Relaxed point defects in Mg2GeO4 (P4122)

Each is one defect in a periodic cell, named by the atoms that it adds and removes. Nearby atoms may have rearranged, and its site needn't be the most stable one. Unless it was free, the lattice is the bulk crystal's, which may come from another functional.

One interstitial Cl atom (ClGe16Mg32O64, charge -1), loosely relaxed in r2SCAN:
113
Lattice="5.9154 5.9154 -8.2411 5.9154 -5.9154 -8.2411 -5.9154 5.9154 -8.2411" pbc="T T T"
O 4.306 3.084 -20.738
Mg 5.901 4.454 -20.604
O 4.311 5.735 -20.577
O 7.502 3.038 -20.465
Mg 4.398 7.31 -19.356
O 2.783 4.349 -18.726
O 6.11 1.561 -18.557
O 6.127 4.311 -18.596
Ge 7.373 2.942 -18.542
O 2.642 7.666 -18.507
O 2.83 1.632 -18.402
O 8.779 1.581 -18.393
Mg 4.405 4.435 -17.647
O 4.231 6.425 -17.426
O 7.501 2.826 -16.64
O 1.572 2.894 -16.632
Ge 2.945 7.438 -16.647
O 1.55 8.816 -16.603
O 1.547 0.237 -16.468
O 4.272 0.162 -16.524
O 7.521 0.181 -16.497
O 10.252 0.225 -16.459
Mg 5.895 1.407 -16.487
Mg -0.009 1.521 -16.456
Ge 2.943 1.478 -16.478
Ge 8.87 1.477 -16.461
O 1.618 6.117 -16.497
Mg 0.032 7.41 -16.456
O 4.316 2.786 -16.335
Cl 5.453 5.167 -15.771
Mg 1.546 4.453 -15.42
O 3.06 7.48 -14.677
O 3.021 1.571 -14.551
Mg 4.33 -0.087 -14.468
O 5.643 1.284 -14.467
O 8.957 1.624 -14.549
Mg 10.326 0.035 -14.386
O -0.195 1.583 -14.393
Ge 4.549 2.805 -14.369
Ge -1.437 2.965 -14.356
O -0.133 4.33 -14.39
Mg -1.43 5.922 -14.394
O -0.178 7.523 -14.393
Ge -1.465 8.891 -14.396
O -0.212 10.279 -14.409
O 8.965 -1.565 -14.279
O 3.188 4.336 -14.241
O 6.187 3.58 -14.053
Mg 4.301 6.09 -14.131
Mg 7.271 1.672 -13.441
Mg 1.489 7.399 -13.42
Mg 1.455 1.477 -13.346
O 4.303 3.007 -12.451
Ge 2.943 -1.498 -12.361
Mg 5.902 -1.448 -12.405
Ge 8.824 -1.408 -12.382
O 1.586 -0.215 -12.373
O 4.298 -0.231 -12.374
O 7.458 -0.129 -12.415
O -1.55 3.05 -12.436
O 1.653 5.728 -12.392
Mg 0.028 4.437 -12.336
Ge 2.99 4.397 -12.34
Mg 5.959 4.4 -12.299
Ge -2.928 4.469 -12.294
O -1.54 5.734 -12.32
O 4.391 5.69 -12.259
O 7.46 -2.825 -12.246
O 1.609 3.086 -12.215
O 7.557 3.127 -12.118
Mg 4.435 1.418 -11.334
Mg -1.488 7.407 -11.321
O 2.867 -1.611 -10.451
O 0.312 1.602 -10.368
O 2.871 4.345 -10.432
O -3.074 4.447 -10.396
O 6.098 -4.293 -10.287
Ge 7.35 -2.913 -10.314
O 6.071 -1.547 -10.328
Mg 1.523 -0.009 -10.3
Mg 7.342 0.065 -10.348
O 6.025 1.643 -10.27
Ge 1.509 2.971 -10.286
Ge 7.297 3.044 -10.275
O 0.231 4.35 -10.285
O 6.077 4.421 -10.254
Mg 1.505 5.924 -10.311
O 2.915 1.617 -10.152
Mg -1.461 4.455 -9.308
Mg 4.443 -1.452 -9.246
Mg 4.421 4.473 -9.232
O 1.61 2.855 -8.375
O 1.786 0.185 -8.271
Mg 0.014 1.444 -8.319
O 4.43 0.208 -8.214
Ge 3.041 1.479 -8.246
O 4.327 -3.031 -8.058
O -1.577 2.88 -8.123
O 4.361 2.884 -8.068
Mg -4.48 4.485 -7.212
Mg 1.456 4.457 -7.207
Mg 1.606 -1.558 -7.143
O 3.098 1.6 -6.312
O -0.216 1.621 -6.157
Ge -1.471 2.975 -6.228
O -0.223 4.328 -6.215
O 3.149 -1.56 -5.971
O -2.9 4.287 -6.048
Mg 1.485 1.495 -5.172
O -1.613 3.03 -4.299
O 1.596 -0.159 -4.13
Mg -1.465 1.5 -3.049
Mg 1.476 0.06 -2.06

One interstitial Cl atom (ClGe16Mg32O64, charge +1), loosely relaxed in r2SCAN:
113
Lattice="5.9154 5.9154 -8.2411 5.9154 -5.9154 -8.2411 -5.9154 5.9154 -8.2411" pbc="T T T"
Mg 4.479 5.901 -22.676
Ge 3.02 4.444 -20.633
Mg 5.95 4.43 -20.633
O 4.38 5.718 -20.616
O 7.51 3.039 -20.478
O 2.916 4.304 -18.719
Ge 1.603 2.857 -18.597
Ge 7.352 2.949 -18.581
O 6.085 4.321 -18.565
Mg 1.624 5.968 -18.613
O 6.111 1.582 -18.5
Ge 1.502 8.89 -18.54
O 2.924 1.531 -18.405
O 8.752 1.587 -18.363
O 2.919 7.519 -18.405
Mg 4.456 4.427 -17.498
O 1.616 2.859 -16.685
O 7.57 2.981 -16.6
O 1.63 8.773 -16.633
O 1.604 0.199 -16.483
O 4.357 0.192 -16.472
O 10.272 0.171 -16.499
Ge 2.983 1.445 -16.471
Ge 8.898 1.421 -16.457
O 1.666 6.119 -16.492
O 4.374 6.086 -16.467
Mg 0.066 7.404 -16.471
Ge 3.012 7.379 -16.487
O 7.491 0.221 -16.445
Mg 5.921 1.502 -16.449
O 4.333 2.855 -16.301
Mg 1.45 4.438 -15.477
Mg 7.214 4.445 -15.238
O 3.061 1.567 -14.563
O 3.082 7.498 -14.567
O 8.996 1.55 -14.542
O -0.161 10.239 -14.451
Mg 4.452 -0.008 -14.428
O -0.16 1.565 -14.421
O 5.723 1.605 -14.395
Ge -1.43 2.919 -14.401
Ge 4.401 2.94 -14.37
O -0.192 4.319 -14.401
Mg 4.389 5.92 -14.377
O -0.159 7.49 -14.416
Ge -1.422 8.87 -14.429
O 5.612 4.342 -14.322
Mg -1.439 5.933 -14.329
O 3.01 4.311 -14.239
Mg 1.491 1.471 -13.385
Mg 7.403 1.474 -13.389
Mg 1.506 7.368 -13.392
Mg 5.97 -1.481 -12.504
O 4.289 3.036 -12.459
O -1.588 3.057 -12.511
O -1.534 8.967 -12.527
Ge 2.99 -1.473 -12.361
O 1.609 -0.203 -12.39
O 4.368 -0.214 -12.378
O 7.558 -0.205 -12.412
O 7.582 -2.878 -12.253
Mg 0.004 4.421 -12.338
Ge 2.935 4.446 -12.328
Mg 5.877 4.434 -12.302
O -1.58 5.705 -12.341
O 1.562 5.716 -12.332
O 4.299 5.725 -12.3
O 1.567 3.043 -12.184
O 7.515 3.073 -12.228
Mg 4.465 1.423 -11.3
Mg -1.434 1.466 -11.345
Mg -1.423 7.384 -11.346
O 6.28 -1.665 -10.579
O 2.775 -1.597 -10.463
O -3.043 4.334 -10.453
Mg 1.447 -0.002 -10.358
O 2.839 4.311 -10.407
O 6.169 -4.348 -10.339
O 0.209 1.562 -10.281
O 6.178 1.609 -10.331
Ge 1.462 2.946 -10.288
O 0.197 4.318 -10.264
O 6.133 4.338 -10.28
Mg -4.416 5.891 -10.3
Mg 1.473 5.909 -10.274
O 2.867 1.551 -10.109
Cl 5.337 -0.871 -9.418
Mg -1.467 4.435 -9.252
Mg 4.462 4.426 -9.278
Mg 3.283 -1.519 -8.579
O 1.574 2.814 -8.358
Mg 5.932 -4.428 -8.268
O 1.672 0.062 -8.23
Mg 0.016 1.429 -8.225
Ge 2.947 1.511 -8.204
O 4.314 -3.123 -8.055
O 4.275 0.201 -8.068
O -1.552 2.834 -8.093
O 4.356 2.833 -8.103
Mg -4.407 4.444 -7.214
Mg 1.505 4.441 -7.217
O 3.069 1.597 -6.308
O -0.179 1.553 -6.172
Ge -1.449 2.941 -6.186
O -0.173 4.319 -6.237
O 3.065 -1.593 -6.091
O 3.106 4.322 -6.059
O -2.826 4.319 -6.039
Mg 1.48 1.459 -5.15
O -1.556 3.058 -4.277
O 1.583 -0.22 -4.156
Ge 2.959 -1.475 -4.125
Mg -1.469 1.504 -3.05

One interstitial Cl atom (ClGe16Mg32O64, charge +3, atomic moments summing to 1.8 μB), loosely relaxed in r2SCAN:
113
Lattice="5.9154 5.9154 -8.2411 5.9154 -5.9154 -8.2411 -5.9154 5.9154 -8.2411" pbc="T T T"
Mg 5.929 4.505 -20.68
O 4.345 3.069 -20.624
O 4.321 5.728 -20.599
O 7.483 3.093 -20.432
Mg 4.423 7.375 -19.529
O 2.842 4.337 -18.7
O 5.972 1.69 -18.559
O 6.129 4.346 -18.585
Ge 7.44 2.952 -18.533
Mg 1.483 5.944 -18.509
O 8.72 1.566 -18.407
O 2.985 1.656 -18.422
Mg 4.489 3.237 -18.414
O 2.828 7.561 -18.34
O 1.624 2.84 -16.641
O 7.468 2.849 -16.645
Cl 4.318 4.796 -16.582
O 4.414 6.403 -16.582
O 1.502 8.847 -16.599
O 1.583 0.19 -16.518
O 4.325 0.191 -16.46
O 7.475 0.193 -16.492
O 10.239 0.182 -16.507
Ge 2.935 1.42 -16.473
Ge 8.869 1.436 -16.48
Mg 5.937 1.433 -16.426
O 4.375 2.783 -16.351
O 1.629 6.16 -16.429
Ge 2.834 7.574 -16.434
Mg 1.47 4.44 -15.455
O 8.96 1.546 -14.587
O 3.049 1.594 -14.561
O -0.202 4.283 -14.465
O 3.056 7.526 -14.548
Mg 4.434 0.004 -14.392
Mg 10.343 -0.006 -14.437
O -0.193 1.55 -14.442
O 5.711 1.598 -14.384
O 5.673 4.358 -14.431
O -0.224 7.482 -14.356
Ge -1.473 8.859 -14.405
O -0.215 10.235 -14.415
Ge 4.422 2.912 -14.326
O 3.042 -1.561 -14.241
O 3.068 4.336 -14.24
Mg 4.414 6.016 -14.218
Mg 1.446 1.493 -13.38
Mg 7.399 1.48 -13.384
Mg 1.458 7.401 -13.372
O 4.313 -2.836 -12.474
O -1.623 2.988 -12.533
O 4.329 3.084 -12.466
O -1.585 5.571 -12.454
Ge 8.844 -1.415 -12.387
Mg -0.005 4.36 -12.395
O 1.546 5.726 -12.363
Ge 2.96 -1.423 -12.33
Mg 5.903 -1.442 -12.324
O 1.576 -0.168 -12.34
O 4.325 -0.167 -12.333
O 7.484 -0.167 -12.342
Ge 2.928 4.471 -12.305
Mg 5.895 4.463 -12.296
O 4.314 5.735 -12.281
O 7.493 -2.824 -12.199
O 1.592 3.064 -12.203
O 7.446 3.061 -12.219
Mg -1.474 7.16 -11.56
Mg 4.433 1.481 -11.283
O -3.084 4.33 -10.473
O 2.843 -1.569 -10.422
O 2.828 4.349 -10.426
O 6.144 -4.337 -10.316
Ge 7.346 -2.94 -10.297
O 6.112 -1.56 -10.255
Mg 1.471 0.052 -10.272
O 0.184 1.621 -10.268
O 6.101 1.592 -10.27
Ge 1.461 2.985 -10.285
Ge 7.328 2.987 -10.307
O 0.166 4.344 -10.306
O 6.088 4.359 -10.286
Mg 1.424 5.92 -10.3
O 2.843 1.611 -10.125
Mg 4.422 4.426 -9.257
Mg -1.501 4.457 -9.288
Mg 4.436 -1.47 -9.243
O 1.613 2.912 -8.368
Mg 5.904 -4.452 -8.252
O 1.556 0.238 -8.204
O 4.318 0.198 -8.24
Ge 2.964 1.483 -8.22
Mg 5.884 1.479 -8.217
Mg 0.091 1.652 -8.188
O 4.308 -3.093 -8.12
O 4.333 2.849 -8.066
O -1.628 2.914 -8.05
Mg 1.471 -1.464 -7.234
Mg -4.467 4.497 -7.177
Mg 1.48 4.472 -7.184
O 3.063 1.584 -6.29
Ge 4.441 -3.002 -6.198
Mg 4.422 -0.058 -6.22
O -0.216 1.612 -6.154
O -0.191 4.358 -6.154
O 3.033 -1.649 -6.067
Ge -1.468 3.013 -6.137
O 3.065 4.309 -6.01
Mg 1.467 1.49 -5.137
Ge 2.924 -1.538 -4.163
O 1.585 -0.204 -4.153
Mg -1.476 1.496 -3.036
Mg 1.487 -0.003 -2.088

One interstitial Cl atom (ClGe16Mg32O64, atomic moments summing to 0.9 μB), loosely relaxed in r2SCAN:
113
Lattice="5.9154 5.9154 -8.2411 5.9154 -5.9154 -8.2411 -5.9154 5.9154 -8.2411" pbc="T T T"
Mg 4.426 5.933 -22.634
O 4.32 3.066 -20.734
Mg 5.924 4.445 -20.623
O 4.312 5.712 -20.578
O 7.524 3.035 -20.473
Mg 4.43 7.32 -19.42
O 2.76 4.324 -18.739
O 6.141 4.316 -18.617
O 6.098 1.586 -18.538
Ge 7.385 2.949 -18.548
O 2.691 7.626 -18.51
O 2.856 1.615 -18.39
O 8.761 1.59 -18.372
Mg 4.391 4.256 -17.771
O 4.203 6.368 -17.441
O 1.578 2.877 -16.623
O 7.493 2.86 -16.623
Ge 2.925 7.443 -16.603
O 1.569 8.799 -16.613
O 1.569 0.218 -16.459
O 4.307 0.172 -16.482
O 7.5 0.206 -16.465
O 10.243 0.22 -16.459
Mg -0.003 1.501 -16.45
Ge 2.949 1.466 -16.465
Mg 5.905 1.454 -16.463
Ge 8.866 1.482 -16.45
O 1.622 6.113 -16.496
Mg 0.028 7.4 -16.464
O 4.308 2.79 -16.322
Cl 5.295 5.248 -15.988
Mg 1.528 4.45 -15.424
O 3.103 7.443 -14.665
O 3.04 1.583 -14.535
O 8.967 1.606 -14.542
Mg 4.407 -0.031 -14.431
O 5.694 1.484 -14.397
O -0.193 1.578 -14.389
Ge 4.471 2.889 -14.354
Ge -1.444 2.959 -14.37
O -0.15 4.324 -14.394
Mg -1.435 5.914 -14.403
O -0.164 7.508 -14.398
Ge -1.445 8.876 -14.401
O -0.197 10.266 -14.415
O 5.919 4.051 -14.153
O 3.149 4.359 -14.227
Mg 4.397 6.041 -14.1
Mg 7.369 1.524 -13.373
Mg 1.509 7.386 -13.419
Mg 1.46 1.481 -13.349
O -1.583 3.042 -12.456
Ge 2.958 -1.491 -12.367
Mg 5.905 -1.486 -12.385
Ge 8.836 -1.452 -12.391
O 1.601 -0.21 -12.381
O 4.325 -0.227 -12.372
O 7.464 -0.186 -12.401
O 4.306 3.041 -12.444
O 1.619 5.732 -12.366
Mg 0.011 4.432 -12.334
Ge 2.964 4.429 -12.316
Ge -2.955 4.458 -12.329
O -1.561 5.711 -12.336
O 7.466 -2.857 -12.239
O 1.604 3.087 -12.208
O 7.479 3.108 -12.19
Mg 5.92 4.441 -12.242
O 4.352 5.719 -12.21
Mg 4.443 1.431 -11.338
Mg -1.478 7.372 -11.339
O 2.875 -1.604 -10.454
O -3.081 4.388 -10.425
O 2.856 4.35 -10.414
O 6.103 -4.324 -10.276
Ge 7.344 -2.948 -10.305
O 6.071 -1.579 -10.316
Mg 1.525 0 -10.307
Mg 7.348 0.027 -10.334
O 0.299 1.608 -10.35
O 6.053 1.615 -10.282
Ge 1.509 2.978 -10.287
Ge 7.313 3.01 -10.301
O 0.216 4.346 -10.277
Mg 1.479 5.931 -10.288
Mg -4.424 5.954 -10.285
O 2.913 1.615 -10.153
O 6.093 4.392 -10.235
Mg -1.472 4.457 -9.295
Mg 4.442 -1.462 -9.244
Mg 4.425 4.47 -9.23
O 1.63 2.876 -8.376
O 1.747 0.215 -8.254
Mg 0.07 1.539 -8.3
O 4.417 0.201 -8.223
Ge 3.045 1.483 -8.249
O 4.326 -3.043 -8.059
O -1.566 2.85 -8.127
O 4.372 2.874 -8.074
Mg 1.564 -1.483 -7.179
Mg -4.456 4.468 -7.205
Mg 1.477 4.46 -7.207
O 3.109 1.593 -6.317
O -0.182 1.608 -6.17
Ge -1.451 2.969 -6.218
O -0.202 4.333 -6.212
O -2.862 4.291 -6.051
O 3.111 -1.572 -5.997
O 3.064 4.333 -6.04
Mg 1.507 1.48 -5.165
O -1.592 3.027 -4.297
O 1.59 -0.166 -4.109
Mg -1.477 1.519 -3.019

One interstitial Cl atom (ClGe16Mg32O64, charge +2, atomic moments summing to 0.9 μB), loosely relaxed in r2SCAN:
113
Lattice="5.9154 5.9154 -8.2411 5.9154 -5.9154 -8.2411 -5.9154 5.9154 -8.2411" pbc="T T T"
Ge 2.96 4.39 -20.561
Mg 5.905 4.452 -20.621
O 4.289 5.718 -20.584
O 7.498 3.089 -20.468
Mg 4.422 7.401 -19.591
O 2.859 4.279 -18.651
O 6.103 1.615 -18.572
Ge 7.366 2.998 -18.555
O 6.112 4.377 -18.564
Mg 1.467 5.865 -18.494
O 2.856 1.56 -18.371
O 8.764 1.609 -18.41
O 2.831 7.51 -18.422
Mg 4.461 4.458 -17.503
O 1.589 2.83 -16.593
O 7.478 2.806 -16.632
O 1.566 8.782 -16.649
O 1.581 0.189 -16.453
O 4.343 0.208 -16.465
O 7.488 0.186 -16.508
Ge 8.87 1.442 -16.517
Mg -0.007 1.465 -16.463
Ge 2.949 1.451 -16.478
Mg 5.89 1.458 -16.546
O 1.574 6.126 -16.472
O 4.312 6.171 -16.51
Mg 0.015 7.411 -16.494
Ge 2.922 7.416 -16.499
O 10.225 0.198 -16.447
O 4.344 2.868 -16.299
Mg 1.469 4.455 -15.47
Mg 1.464 10.358 -15.443
Mg 7.421 3.218 -14.705
O 3.042 7.547 -14.587
O 3.089 1.57 -14.546
O 8.833 1.647 -14.541
O -0.195 4.36 -14.452
Mg 4.468 0.006 -14.416
Mg 10.314 0 -14.394
O -0.242 1.576 -14.395
O 5.843 1.689 -14.408
Ge 4.378 2.945 -14.404
Ge -1.437 2.984 -14.412
Mg 4.364 5.99 -14.409
O -0.217 7.515 -14.441
Ge -1.456 8.902 -14.416
O -0.205 10.27 -14.421
O 3.068 -1.559 -14.285
O 8.961 -1.589 -14.253
O 5.713 4.306 -14.298
O 3.067 4.354 -14.291
Mg 1.456 1.499 -13.419
Mg 1.449 7.425 -13.407
Mg 7.372 1.274 -13.163
O -1.576 3.088 -12.504
O 4.312 3.079 -12.512
O -1.581 8.969 -12.511
Ge 2.956 -1.45 -12.382
O 1.581 -0.177 -12.436
O 4.351 -0.19 -12.366
Ge -2.941 4.493 -12.353
Mg -0.005 4.483 -12.387
Ge 2.941 4.492 -12.373
O -1.586 5.757 -12.375
O 1.576 5.755 -12.396
O 4.322 5.755 -12.37
Mg 5.895 -1.544 -12.319
O 7.469 -0.326 -12.268
O 1.579 3.1 -12.251
O 7.486 3.065 -12.303
Mg 5.883 4.483 -12.28
O 7.503 -2.915 -12.182
Mg 4.442 1.477 -11.347
Mg -1.49 7.404 -11.329
O 2.84 -1.555 -10.466
Mg 1.467 0.054 -10.473
O -3.077 4.321 -10.469
O 2.848 4.375 -10.469
O 0.189 1.633 -10.354
O 6.121 1.577 -10.352
O 6.094 -4.361 -10.276
Ge 7.366 -2.99 -10.272
Ge 1.457 3.016 -10.35
Ge 7.372 2.957 -10.319
O 6.109 4.331 -10.297
O 0.182 4.372 -10.317
Mg -4.44 5.916 -10.285
Mg 1.465 5.953 -10.339
O 6.09 -1.625 -10.245
O 2.857 1.655 -10.195
Mg -1.492 4.489 -9.299
Mg 4.441 4.5 -9.297
Mg 4.4 -1.477 -9.246
O 1.652 0.322 -8.509
O 1.592 2.891 -8.424
O 4.315 0.252 -8.295
Ge 3.059 1.622 -8.303
Mg -0.096 1.661 -8.341
O 4.304 -3.081 -8.069
O -1.63 2.921 -8.114
O 4.374 2.93 -8.117
Cl 0.856 -0.593 -7.382
Mg 1.479 4.454 -7.206
O 3.039 1.615 -6.401
Mg 4.409 0.019 -6.217
O -0.201 1.633 -6.227
Ge -1.49 3.006 -6.198
O -0.181 4.346 -6.178
O 3.083 -1.593 -6.02
Mg 1.476 1.461 -5.173
O -1.597 3.063 -4.285
O 1.575 -0.191 -4.116
Mg -1.474 1.502 -3.087
